Relaxed surfaces of La4Ga2O9 (P21/c)

Miller indices refer to the conventional cell with roughly a = 8.0 Å, b = 11.2 Å, c = 11.6 Å, beta = 109.5°. A slab's termination, or an adsorbate's site, needn't be the most stable one. Unless it was free, the lattice is the bulk crystal's, which may come from another functional.

A (021) slab (16 Ga, 32 La and 72 O atoms), relaxed in r2SCAN with the first 50 atoms held:
120
Lattice="7.9849 0 0 -0.2351 24.6042 0 0 0 25.5576" pbc="T T F"
O 2.983 4.095 10.826
O 0.957 10.11 10.846
O 0.981 15.506 10.799
O 4.815 15.493 10.801
La 6.94 6.455 11.147
La 3.012 6.573 11.098
La 4.95 12.733 11.115
La 0.893 12.625 11.182
O 0.957 1.769 11.534
O 5.107 1.778 11.525
Ga 3.107 19.534 11.582
Ga 6.603 19.657 11.555
O 3.249 8.998 11.841
O 7.044 21.445 11.753
O 6.753 8.817 11.919
O 2.563 21.276 11.854
La 6.921 15.978 12.085
O 2.892 13.473 12.182
O 4.855 19.818 12.174
O 6.939 13.571 12.272
La 2.871 15.835 12.328
La 3.001 2.536 12.669
La 7.051 2.817 12.695
O 2.636 18.213 12.747
O 7.17 18.385 12.719
O 4.689 6.691 12.838
O 1.238 6.864 12.81
La 4.809 22.26 12.863
La 0.874 22.541 12.889
La 1.003 9.241 13.229
O 4.921 11.505 13.285
O 7.005 5.259 13.384
O 0.982 11.603 13.376
La 4.938 9.099 13.472
O 5.107 16.259 13.638
O 1.311 3.801 13.704
O 0.626 16.078 13.716
O 4.815 3.632 13.805
Ga 5.257 5.42 14.003
Ga 0.768 5.543 13.975
O 2.918 23.307 14.024
O 6.752 23.299 14.033
La 6.91 12.344 14.442
La 2.982 12.452 14.375
La 4.92 18.621 14.41
La 0.863 18.503 14.459
O 2.917 14.966 14.712
O 0.892 20.982 14.732
O 2.894 9.571 14.758
O 7.045 9.584 14.756
O 0.699 16.008 7.882
La 0.87 7.585 8.029
La 5.335 11.588 8.089
O 3.319 16.073 8.513
O 4.714 20.975 8.532
O 0.704 21.414 8.526
O 5.283 13.616 8.621
La 4.656 18.74 8.63
O 1.105 1.523 8.731
O 6.131 16.881 8.684
O 4.704 1.524 8.84
O 7.164 8.685 8.85
Ga 1.825 15.003 8.909
O 2.588 8.36 9.046
Ga 4.982 15.474 8.971
La 0.436 17.709 9.049
O 1.85 13.243 9.186
La 6.771 22.04 9.351
O 0.876 6.066 9.529
La 2.652 22.013 9.479
La 1.079 3.448 9.62
O 3.858 11.014 9.616
La 4.98 3.514 9.677
O 6.688 19.278 9.79
O 6.642 11.408 9.932
O 2.722 19.029 9.87
O 6.742 24.417 9.911
O 5.04 6.005 10.017
Ga 0.697 0.445 10.156
Ga 5.245 0.402 10.191
Ga 2.724 9.736 10.253
Ga 7.201 9.712 10.363
O 7.064 4.026 10.653
O 4.402 23.33 10.675
O 1.24 23.499 10.691
O 2.635 1.577 14.866
O 7.457 1.747 14.882
O 4.795 21.051 14.905
Ga 4.659 15.365 15.194
Ga 1.151 15.341 15.305
Ga 3.413 0.027 15.401
Ga 6.85 0.07 15.366
O 6.819 19.072 15.541
O 5.118 0.66 15.646
O 5.218 13.669 15.625
O 1.152 6.048 15.687
O 5.171 5.798 15.768
O 0.017 14.062 15.942
La 2.796 21.629 15.937
La 6.879 21.563 15.881
O 2.999 19.011 16.028
La 1.223 3.064 16.079
La 5.089 3.037 16.206
O 2.025 11.834 16.371
La 3.439 7.368 16.509
O 1.286 16.717 16.511
Ga 6.878 9.602 16.586
Ga 2.049 10.074 16.649
O 4.696 16.392 16.708
O 7.155 23.553 16.718
O 2.77 23.554 16.826
La 7.204 6.336 16.927
O 5.728 8.196 16.874
O 6.576 11.46 16.936
O 3.171 3.663 17.032
O 7.145 4.101 17.026
O 0.556 9.004 17.045
La 6.525 13.489 17.468
La 3.005 17.492 17.528
O 3.176 9.069 17.675

A (021) slab with H added as an adsorbate (16 Ga, 1 H, 32 La and 72 O atoms, net moment 1 μB), relaxed in r2SCAN with the first 77 atoms held:
121
Lattice="7.9849 0 0 -0.2351 24.6042 0 0 0 25.5576" pbc="T T F"
O 0.699 16.008 6.632
La 0.87 7.585 6.779
La 5.335 11.588 6.839
O 3.319 16.073 7.263
O 4.714 20.975 7.282
O 0.704 21.414 7.276
O 5.283 13.616 7.371
O 6.131 16.881 7.434
La 4.656 18.74 7.38
O 1.105 1.523 7.481
O 4.704 1.524 7.59
O 7.164 8.685 7.6
Ga 1.825 15.003 7.659
Ga 4.982 15.474 7.721
O 2.588 8.36 7.796
La 0.436 17.709 7.799
O 1.85 13.243 7.936
La 6.771 22.04 8.101
La 2.652 22.013 8.229
O 0.876 6.066 8.279
La 1.079 3.448 8.37
La 4.98 3.514 8.427
O 3.858 11.014 8.366
O 6.688 19.278 8.54
O 2.722 19.029 8.62
O 6.642 11.408 8.682
O 6.742 24.417 8.661
O 5.04 6.005 8.767
Ga 0.697 0.445 8.906
Ga 5.245 0.402 8.941
Ga 2.724 9.736 9.003
Ga 7.201 9.712 9.113
O 7.064 4.026 9.403
O 4.402 23.33 9.425
O 1.24 23.499 9.441
O 0.981 15.506 9.549
O 2.983 4.095 9.576
O 0.957 10.11 9.596
O 4.815 15.493 9.551
La 3.012 6.573 9.848
La 6.94 6.455 9.897
La 0.893 12.625 9.932
La 4.95 12.733 9.865
O 0.957 1.769 10.284
O 5.107 1.778 10.275
Ga 3.107 19.534 10.332
Ga 6.603 19.657 10.305
O 7.044 21.445 10.503
O 3.249 8.998 10.591
O 2.563 21.276 10.604
O 6.753 8.817 10.669
La 6.921 15.978 10.835
O 2.892 13.473 10.932
O 4.855 19.818 10.924
O 6.939 13.571 11.022
La 2.871 15.835 11.078
La 3.001 2.536 11.419
La 7.051 2.817 11.445
O 2.636 18.213 11.497
O 7.17 18.385 11.469
O 4.689 6.691 11.588
O 1.238 6.864 11.56
La 4.809 22.26 11.613
La 0.874 22.541 11.639
La 1.003 9.241 11.979
O 4.921 11.505 12.035
O 7.005 5.259 12.134
O 0.982 11.603 12.126
La 4.938 9.099 12.222
O 5.107 16.259 12.388
O 1.311 3.801 12.454
O 0.626 16.078 12.466
O 4.815 3.632 12.555
Ga 0.768 5.543 12.725
Ga 5.257 5.42 12.753
O 2.918 23.307 12.774
O 6.752 23.299 12.783
La 6.936 12.27 13.031
O 7.024 9.916 13.207
La 0.829 18.495 13.24
La 4.964 18.62 13.2
La 2.957 12.379 13.291
O 7.333 1.801 13.637
O 2.727 8.907 13.636
O 2.84 14.825 13.571
O 0.883 21.044 13.559
O 2.767 1.687 13.721
O 4.842 21.114 13.714
Ga 4.592 15.378 13.946
Ga 6.808 0.103 14.04
Ga 1.11 15.337 14.072
Ga 3.336 0.019 14.16
O 6.845 19.218 14.331
O 5.256 13.735 14.432
O 5.231 5.567 14.547
O 1.036 5.876 14.483
O 5.093 0.385 14.638
O 2.929 19.081 14.612
O 0.178 13.895 14.686
La 6.89 21.484 14.657
La 2.799 21.603 14.744
La 1.185 3.181 14.859
O 5.614 8.159 14.885
La 5.051 3.054 14.953
Ga 6.786 9.569 15.025
La 3.288 6.891 15.078
O 2.215 11.341 15.122
O 4.633 16.688 15.219
O 1.203 16.787 15.197
Ga 2.034 9.576 15.396
O 2.234 23.628 15.446
O 7.469 23.804 15.451
H 0.469 23.906 15.497
O 0.329 8.755 15.598
O 6.531 11.334 15.602
O 3.145 3.981 15.67
La 7.112 6.375 15.682
O 7.13 4.069 15.831
La 6.628 13.349 16.168
La 2.937 17.632 16.233
O 2.925 8.412 16.5

A (021) slab with H added as an adsorbate (16 Ga, 1 H, 32 La and 72 O atoms, net moment 1 μB), relaxed in r2SCAN with the first 77 atoms held:
121
Lattice="7.9849 0 0 -0.2351 24.6042 0 0 0 25.5576" pbc="T T F"
O 0.699 16.008 6.632
La 0.87 7.585 6.779
La 5.335 11.588 6.839
O 3.319 16.073 7.263
O 4.714 20.975 7.282
O 0.704 21.414 7.276
O 5.283 13.616 7.371
O 6.131 16.881 7.434
La 4.656 18.74 7.38
O 1.105 1.523 7.481
O 4.704 1.524 7.59
O 7.164 8.685 7.6
Ga 1.825 15.003 7.659
Ga 4.982 15.474 7.721
O 2.588 8.36 7.796
La 0.436 17.709 7.799
O 1.85 13.243 7.936
La 6.771 22.04 8.101
La 2.652 22.013 8.229
O 0.876 6.066 8.279
La 1.079 3.448 8.37
La 4.98 3.514 8.427
O 3.858 11.014 8.366
O 6.688 19.278 8.54
O 2.722 19.029 8.62
O 6.642 11.408 8.682
O 6.742 24.417 8.661
O 5.04 6.005 8.767
Ga 0.697 0.445 8.906
Ga 5.245 0.402 8.941
Ga 2.724 9.736 9.003
Ga 7.201 9.712 9.113
O 7.064 4.026 9.403
O 4.402 23.33 9.425
O 1.24 23.499 9.441
O 0.981 15.506 9.549
O 2.983 4.095 9.576
O 0.957 10.11 9.596
O 4.815 15.493 9.551
La 3.012 6.573 9.848
La 6.94 6.455 9.897
La 0.893 12.625 9.932
La 4.95 12.733 9.865
O 0.957 1.769 10.284
O 5.107 1.778 10.275
Ga 3.107 19.534 10.332
Ga 6.603 19.657 10.305
O 7.044 21.445 10.503
O 3.249 8.998 10.591
O 2.563 21.276 10.604
O 6.753 8.817 10.669
La 6.921 15.978 10.835
O 2.892 13.473 10.932
O 4.855 19.818 10.924
O 6.939 13.571 11.022
La 2.871 15.835 11.078
La 3.001 2.536 11.419
La 7.051 2.817 11.445
O 2.636 18.213 11.497
O 7.17 18.385 11.469
O 4.689 6.691 11.588
O 1.238 6.864 11.56
La 4.809 22.26 11.613
La 0.874 22.541 11.639
La 1.003 9.241 11.979
O 4.921 11.505 12.035
O 7.005 5.259 12.134
O 0.982 11.603 12.126
La 4.938 9.099 12.222
O 5.107 16.259 12.388
O 1.311 3.801 12.454
O 0.626 16.078 12.466
O 4.815 3.632 12.555
Ga 0.768 5.543 12.725
Ga 5.257 5.42 12.753
O 2.918 23.307 12.774
O 6.752 23.299 12.783
La 6.941 12.283 13.034
O 7.024 9.892 13.216
La 4.999 18.638 13.236
La 2.964 12.393 13.267
La 0.825 18.513 13.27
O 0.903 21.037 13.544
O 2.819 14.804 13.562
O 2.619 1.638 13.707
O 7.377 1.819 13.738
O 2.744 8.999 13.657
O 4.842 21.093 13.689
Ga 4.583 15.35 13.915
Ga 3.367 0.011 14.144
Ga 6.814 0.041 14.101
Ga 1.087 15.329 14.067
O 5.084 0.684 14.268
O 5.207 13.677 14.375
O 6.859 19.154 14.355
O 1.102 5.836 14.495
O 5.132 5.529 14.569
O 0.095 13.925 14.679
La 2.826 21.597 14.73
La 6.906 21.575 14.697
La 1.125 3.043 14.789
O 2.969 19.081 14.788
La 5.231 2.956 14.882
O 5.612 8.151 14.887
La 3.323 7.137 15.013
Ga 6.774 9.597 15.034
O 2.077 11.425 15.122
O 4.656 16.594 15.241
O 1.225 16.761 15.2
Ga 1.951 9.69 15.452
O 7.105 23.635 15.505
La 7.119 6.369 15.606
O 0.309 8.727 15.587
O 6.492 11.326 15.623
O 2.76 23.586 15.587
O 7.142 4.037 15.775
O 3.183 3.568 16.131
La 6.544 13.391 16.162
La 2.969 17.497 16.275
O 2.915 8.556 16.521
H 3.168 3.697 17.082

A (021) slab (16 Ga, 32 La and 72 O atoms), relaxed in r2SCAN with the first 77 atoms held:
120
Lattice="7.9849 0 0 -0.2351 24.6042 0 0 0 25.5576" pbc="T T F"
O 0.699 16.008 6.632
La 0.87 7.585 6.779
La 5.335 11.588 6.839
O 3.319 16.073 7.263
O 4.714 20.975 7.282
O 0.704 21.414 7.276
O 5.283 13.616 7.371
O 6.131 16.881 7.434
La 4.656 18.74 7.38
O 1.105 1.523 7.481
O 4.704 1.524 7.59
O 7.164 8.685 7.6
Ga 1.825 15.003 7.659
Ga 4.982 15.474 7.721
O 2.588 8.36 7.796
La 0.436 17.709 7.799
O 1.85 13.243 7.936
La 6.771 22.04 8.101
La 2.652 22.013 8.229
O 0.876 6.066 8.279
La 1.079 3.448 8.37
La 4.98 3.514 8.427
O 3.858 11.014 8.366
O 6.688 19.278 8.54
O 2.722 19.029 8.62
O 6.642 11.408 8.682
O 6.742 24.417 8.661
O 5.04 6.005 8.767
Ga 0.697 0.445 8.906
Ga 5.245 0.402 8.941
Ga 2.724 9.736 9.003
Ga 7.201 9.712 9.113
O 7.064 4.026 9.403
O 4.402 23.33 9.425
O 1.24 23.499 9.441
O 0.981 15.506 9.549
O 2.983 4.095 9.576
O 0.957 10.11 9.596
O 4.815 15.493 9.551
La 3.012 6.573 9.848
La 6.94 6.455 9.897
La 0.893 12.625 9.932
La 4.95 12.733 9.865
O 0.957 1.769 10.284
O 5.107 1.778 10.275
Ga 3.107 19.534 10.332
Ga 6.603 19.657 10.305
O 7.044 21.445 10.503
O 3.249 8.998 10.591
O 2.563 21.276 10.604
O 6.753 8.817 10.669
La 6.921 15.978 10.835
O 2.892 13.473 10.932
O 4.855 19.818 10.924
O 6.939 13.571 11.022
La 2.871 15.835 11.078
La 3.001 2.536 11.419
La 7.051 2.817 11.445
O 2.636 18.213 11.497
O 7.17 18.385 11.469
O 4.689 6.691 11.588
O 1.238 6.864 11.56
La 4.809 22.26 11.613
La 0.874 22.541 11.639
La 1.003 9.241 11.979
O 4.921 11.505 12.035
O 7.005 5.259 12.134
O 0.982 11.603 12.126
La 4.938 9.099 12.222
O 5.107 16.259 12.388
O 1.311 3.801 12.454
O 0.626 16.078 12.466
O 4.815 3.632 12.555
Ga 0.768 5.543 12.725
Ga 5.257 5.42 12.753
O 2.918 23.307 12.774
O 6.752 23.299 12.783
La 6.941 12.257 13.028
O 7.026 9.915 13.207
La 5.025 18.672 13.181
La 2.976 12.351 13.291
La 0.819 18.518 13.264
O 0.903 21.006 13.527
O 7.442 1.8 13.639
O 2.725 8.929 13.624
O 2.814 14.816 13.562
O 2.634 1.627 13.707
O 4.842 21.069 13.667
Ga 4.581 15.328 13.905
Ga 6.84 0.114 14.098
Ga 1.08 15.313 14.061
Ga 3.406 0.042 14.158
O 5.195 13.644 14.316
O 5.109 0.693 14.368
O 6.856 19.115 14.363
O 5.266 5.599 14.538
O 1.027 5.92 14.47
O 0.093 13.927 14.709
La 2.825 21.624 14.693
La 6.905 21.638 14.666
La 1.182 3.149 14.847
O 3.013 19.022 14.784
O 5.614 8.179 14.897
La 5.087 3.096 14.967
Ga 6.782 9.585 15.032
La 3.281 6.828 15.094
O 2.275 11.338 15.147
O 1.229 16.731 15.233
Ga 2.06 9.565 15.393
O 4.66 16.381 15.404
O 7.163 23.633 15.47
O 3.152 4.067 15.626
O 0.333 8.797 15.613
O 6.504 11.356 15.601
O 2.793 23.553 15.583
La 7.128 6.4 15.693
O 7.139 4.102 15.858
La 6.477 13.382 16.125
La 2.983 17.466 16.245
O 2.916 8.374 16.498

A (021) slab (16 Ga, 32 La and 72 O atoms), relaxed in HSE06+D4 with the first 77 atoms held:
120
Lattice="7.9849 0 0 -0.2351 24.6042 0 0 0 25.5576" pbc="T T F"
O 0.699 16.008 6.632
La 0.87 7.585 6.779
La 5.335 11.588 6.839
O 3.319 16.073 7.263
O 4.714 20.975 7.282
O 0.704 21.414 7.276
O 5.283 13.616 7.371
O 6.131 16.881 7.434
La 4.656 18.74 7.38
O 1.105 1.523 7.481
O 4.704 1.524 7.59
O 7.164 8.685 7.6
Ga 1.825 15.003 7.659
Ga 4.982 15.474 7.721
O 2.588 8.36 7.796
La 0.436 17.709 7.799
O 1.85 13.243 7.936
La 6.771 22.04 8.101
La 2.652 22.013 8.229
O 0.876 6.066 8.279
La 1.079 3.448 8.37
La 4.98 3.514 8.427
O 3.858 11.014 8.366
O 6.688 19.278 8.54
O 2.722 19.029 8.62
O 6.642 11.408 8.682
O 6.742 24.417 8.661
O 5.04 6.005 8.767
Ga 0.697 0.445 8.906
Ga 5.245 0.402 8.941
Ga 2.724 9.736 9.003
Ga 7.201 9.712 9.113
O 7.064 4.026 9.403
O 4.402 23.33 9.425
O 1.24 23.499 9.441
O 0.981 15.506 9.549
O 2.983 4.095 9.576
O 0.957 10.11 9.596
O 4.815 15.493 9.551
La 3.012 6.573 9.848
La 6.94 6.455 9.897
La 0.893 12.625 9.932
La 4.95 12.733 9.865
O 0.957 1.769 10.284
O 5.107 1.778 10.275
Ga 3.107 19.534 10.332
Ga 6.603 19.657 10.305
O 7.044 21.445 10.503
O 3.249 8.998 10.591
O 2.563 21.276 10.604
O 6.753 8.817 10.669
La 6.921 15.978 10.835
O 2.892 13.473 10.932
O 4.855 19.818 10.924
O 6.939 13.571 11.022
La 2.871 15.835 11.078
La 3.001 2.536 11.419
La 7.051 2.817 11.445
O 2.636 18.213 11.497
O 7.17 18.385 11.469
O 4.689 6.691 11.588
O 1.238 6.864 11.56
La 4.809 22.26 11.613
La 0.874 22.541 11.639
La 1.003 9.241 11.979
O 4.921 11.505 12.035
O 7.005 5.259 12.134
O 0.982 11.603 12.126
La 4.938 9.099 12.222
O 5.107 16.259 12.388
O 1.311 3.801 12.454
O 0.626 16.078 12.466
O 4.815 3.632 12.555
Ga 0.768 5.543 12.725
Ga 5.257 5.42 12.753
O 2.918 23.307 12.774
O 6.752 23.299 12.783
La 6.942 12.251 13
La 5.04 18.682 13.149
O 7.033 9.924 13.162
La 2.984 12.363 13.244
La 0.818 18.513 13.244
O 2.803 14.81 13.532
O 0.911 21.007 13.505
O 2.572 1.569 13.605
O 7.418 1.779 13.603
O 2.722 8.956 13.607
O 4.853 21.074 13.641
Ga 4.57 15.317 13.885
Ga 3.378 0.037 14.14
Ga 6.804 0.109 14.085
Ga 1.074 15.308 14.051
O 5.075 0.702 14.343
O 5.182 13.629 14.261
O 6.86 19.117 14.325
O 5.195 5.612 14.538
O 1.059 5.96 14.453
La 2.836 21.621 14.644
La 6.911 21.642 14.624
O 0.049 13.95 14.691
O 3.041 19.016 14.741
La 1.192 3.099 14.8
O 5.602 8.198 14.785
La 5.09 3.078 14.938
La 3.287 6.974 15.009
Ga 6.775 9.593 14.979
O 2.252 11.391 15.107
O 1.246 16.739 15.2
Ga 2.029 9.636 15.382
O 4.647 16.326 15.41
O 6.48 11.357 15.547
O 2.755 23.534 15.548
O 7.089 23.62 15.46
O 3.144 3.853 15.626
La 7.118 6.371 15.611
O 0.324 8.824 15.573
O 7.147 4.127 15.771
La 6.436 13.376 16.07
La 2.997 17.47 16.196
O 2.937 8.464 16.457

A (021) slab with H added as an adsorbate (16 Ga, 1 H, 32 La and 72 O atoms, net moment 1 μB), relaxed in HSE06+D4 with the first 77 atoms held:
121
Lattice="7.9849 0 0 -0.2351 24.6042 0 0 0 25.5576" pbc="T T F"
O 0.699 16.008 6.632
La 0.87 7.585 6.779
La 5.335 11.588 6.839
O 3.319 16.073 7.263
O 4.714 20.975 7.282
O 0.704 21.414 7.276
O 5.283 13.616 7.371
O 6.131 16.881 7.434
La 4.656 18.74 7.38
O 1.105 1.523 7.481
O 4.704 1.524 7.59
O 7.164 8.685 7.6
Ga 1.825 15.003 7.659
Ga 4.982 15.474 7.721
O 2.588 8.36 7.796
La 0.436 17.709 7.799
O 1.85 13.243 7.936
La 6.771 22.04 8.101
La 2.652 22.013 8.229
O 0.876 6.066 8.279
La 1.079 3.448 8.37
La 4.98 3.514 8.427
O 3.858 11.014 8.366
O 6.688 19.278 8.54
O 2.722 19.029 8.62
O 6.642 11.408 8.682
O 6.742 24.417 8.661
O 5.04 6.005 8.767
Ga 0.697 0.445 8.906
Ga 5.245 0.402 8.941
Ga 2.724 9.736 9.003
Ga 7.201 9.712 9.113
O 7.064 4.026 9.403
O 4.402 23.33 9.425
O 1.24 23.499 9.441
O 0.981 15.506 9.549
O 2.983 4.095 9.576
O 0.957 10.11 9.596
O 4.815 15.493 9.551
La 3.012 6.573 9.848
La 6.94 6.455 9.897
La 0.893 12.625 9.932
La 4.95 12.733 9.865
O 0.957 1.769 10.284
O 5.107 1.778 10.275
Ga 3.107 19.534 10.332
Ga 6.603 19.657 10.305
O 7.044 21.445 10.503
O 3.249 8.998 10.591
O 2.563 21.276 10.604
O 6.753 8.817 10.669
La 6.921 15.978 10.835
O 2.892 13.473 10.932
O 4.855 19.818 10.924
O 6.939 13.571 11.022
La 2.871 15.835 11.078
La 3.001 2.536 11.419
La 7.051 2.817 11.445
O 2.636 18.213 11.497
O 7.17 18.385 11.469
O 4.689 6.691 11.588
O 1.238 6.864 11.56
La 4.809 22.26 11.613
La 0.874 22.541 11.639
La 1.003 9.241 11.979
O 4.921 11.505 12.035
O 7.005 5.259 12.134
O 0.982 11.603 12.126
La 4.938 9.099 12.222
O 5.107 16.259 12.388
O 1.311 3.801 12.454
O 0.626 16.078 12.466
O 4.815 3.632 12.555
Ga 0.768 5.543 12.725
Ga 5.257 5.42 12.753
O 2.918 23.307 12.774
O 6.752 23.299 12.783
La 6.939 12.264 13.001
O 7.028 9.926 13.164
La 2.964 12.385 13.242
La 0.828 18.486 13.219
La 4.97 18.62 13.173
O 2.833 14.817 13.544
O 0.88 21.041 13.529
O 2.715 1.648 13.646
O 7.348 1.787 13.6
O 2.73 8.921 13.609
O 4.842 21.117 13.688
Ga 4.584 15.368 13.926
Ga 6.803 0.108 14.019
Ga 3.33 0.023 14.142
Ga 1.105 15.327 14.059
O 6.843 19.221 14.291
O 5.247 13.725 14.396
O 5.179 5.578 14.544
O 1.062 5.89 14.472
O 5.087 0.428 14.588
O 2.937 19.081 14.579
La 6.889 21.478 14.605
O 0.144 13.908 14.667
La 2.795 21.606 14.687
La 1.197 3.155 14.814
O 5.619 8.161 14.793
La 5.055 3.047 14.927
La 3.288 6.978 15.01
Ga 6.79 9.567 14.972
O 2.207 11.369 15.076
O 4.622 16.669 15.204
O 1.212 16.791 15.163
Ga 2.022 9.619 15.37
O 2.255 23.609 15.426
O 7.453 23.786 15.426
O 0.333 8.762 15.541
H 0.447 23.886 15.479
La 7.106 6.352 15.609
O 6.521 11.321 15.558
O 3.142 3.831 15.672
O 7.129 4.086 15.755
La 6.601 13.33 16.12
La 2.94 17.629 16.184
O 2.943 8.468 16.454
